Relaxed structures: Cu3Al with Ag on 9 of 18 Cu sites and Zn on 3 of 6 Al sites

The cell and atoms relaxed within their starting symmetry. The learned potential PET-MAD chose the sites of any additives.

The crystal (Ag9Al3Cu9Zn3), relaxed in r2SCAN:
24
Lattice="6.4031 -0.0052 -0.0948 2.955 6.3536 -0.0741 0.3699 1.2749 8.4395" pbc="T T T"
Ag 5.796 1.449 0.172
Ag 6.63 6.03 0.426
Zn 4.022 5.808 1.049
Ag 2.07 4.043 1.205
Ag 5.684 3.794 1.757
Zn 3.77 1.938 2.052
Ag 1.115 1.732 2.478
Cu 8.364 6.346 2.548
Cu 5.788 6.135 3.128
Cu 3.66 4.379 3.342
Al 7.504 4.177 3.749
Cu 5.414 2.297 3.97
Cu 2.854 2.19 4.422
Al 3.686 6.614 4.571
Cu 7.524 6.459 4.901
Cu 5.425 4.613 5.139
Cu 2.829 4.411 5.707
Cu 7.146 2.682 5.774
Al 4.57 2.507 6.305
Ag 5.505 7.037 6.481
Ag 9.128 6.779 7.008
Zn 7.166 4.932 7.063
Ag 4.566 4.81 7.806
Ag 2.431 3.024 8.046
